Relaxed structures: Hg0.6875Zn0.3125Te/Hg0.375Cd0.625Se0.625Te0.375 on CdTe(001)

Each layer is strained to the substrate's lattice, and an alloy is one quasirandom cell.

A superlattice of the two layers (Cd15Hg27Se14Te34Zn6), relaxed in r2SCAN:
96
Lattice="9.232 0 0 0 9.232 0 0 0 36.3605" pbc="T T T"
Hg 0.017 4.629 0.646
Zn 4.639 9.119 0.743
Hg 4.605 4.649 0.815
Hg 0 9.224 0.762
Te 2.43 9.215 2.246
Te 6.817 0.004 2.251
Te 2.266 4.634 2.333
Te 6.968 4.61 2.293
Hg 2.365 2.28 3.893
Hg 6.873 2.298 3.911
Hg 6.912 6.935 3.858
Hg 2.336 6.956 3.942
Te 0.005 2.297 5.468
Te 9.212 6.935 5.474
Te 4.616 2.417 5.605
Te 4.654 6.815 5.551
Hg 9.185 0.002 7.088
Zn 4.643 4.643 7.074
Hg 9.188 4.615 7.089
Hg 4.648 9.21 7.069
Te 2.425 4.725 8.543
Te 2.306 9.124 8.63
Te 6.917 0.004 8.737
Te 6.798 4.611 8.653
Hg 2.374 2.337 10.067
Zn 6.888 2.326 10.08
Zn 2.35 6.903 10.059
Zn 6.888 6.905 10.068
Te 0.005 6.886 11.368
Te 9.134 2.338 11.471
Te 4.617 7.026 11.504
Te 4.736 2.207 11.617
Hg 0.016 9.195 13.001
Hg 4.656 4.658 13.062
Hg 9.189 4.653 13.091
Zn 4.638 9.201 13.063
Te 2.422 9.227 14.537
Te 6.837 9.189 14.54
Te 2.314 4.603 14.627
Te 6.917 4.628 14.722
Hg 6.891 2.221 16.208
Hg 2.338 2.278 16.228
Hg 2.367 6.935 16.202
Hg 6.861 6.984 16.286
Te 9.224 2.285 17.806
Te 0.012 6.91 17.782
Te 4.625 2.314 17.892
Te 4.599 6.914 17.935
Cd 9.149 4.611 19.414
Hg 0.055 9.192 19.395
Cd 4.586 0.017 19.506
Cd 4.699 4.596 19.558
Te 2.26 4.625 21.006
Se 6.97 4.62 20.961
Te 6.966 9.231 21.006
Te 2.281 9.221 21.104
Hg 7.004 2.396 22.496
Hg 6.986 6.842 22.488
Cd 2.164 2.343 22.639
Cd 2.266 6.886 22.688
Se 4.653 6.87 23.921
Te 4.633 2.359 24.018
Se 9.195 6.911 24.044
Se 9.176 2.323 24.083
Hg 4.678 9.115 25.359
Hg 9.192 4.633 25.464
Cd 4.643 4.757 25.518
Hg 9.165 9.216 25.505
Se 2.322 4.663 26.838
Se 6.905 4.655 26.899
Te 2.337 9.201 26.949
Se 6.888 9.198 26.912
Cd 6.826 2.316 28.199
Cd 2.41 2.462 28.31
Cd 6.923 6.92 28.313
Cd 2.305 6.781 28.43
Se 4.653 2.372 29.745
Te 9.199 2.394 29.723
Se 9.195 6.846 29.715
Se 4.65 6.87 29.734
Cd 4.611 -0.001 31.012
Hg 0.04 9.155 31.078
Cd 4.747 4.63 31.223
Cd 9.105 4.732 31.337
Te 6.921 9.213 32.625
Te 2.337 4.672 32.73
Te 2.341 9.193 32.667
Se 6.894 4.659 32.804
Cd 2.213 2.298 34.213
Hg 6.945 2.325 34.186
Hg 6.85 6.944 34.262
Cd 2.342 6.955 34.376
Se 9.212 2.295 35.646
Se 9.211 6.945 35.639
Te 4.596 2.187 35.74
Se 4.615 7.027 35.798
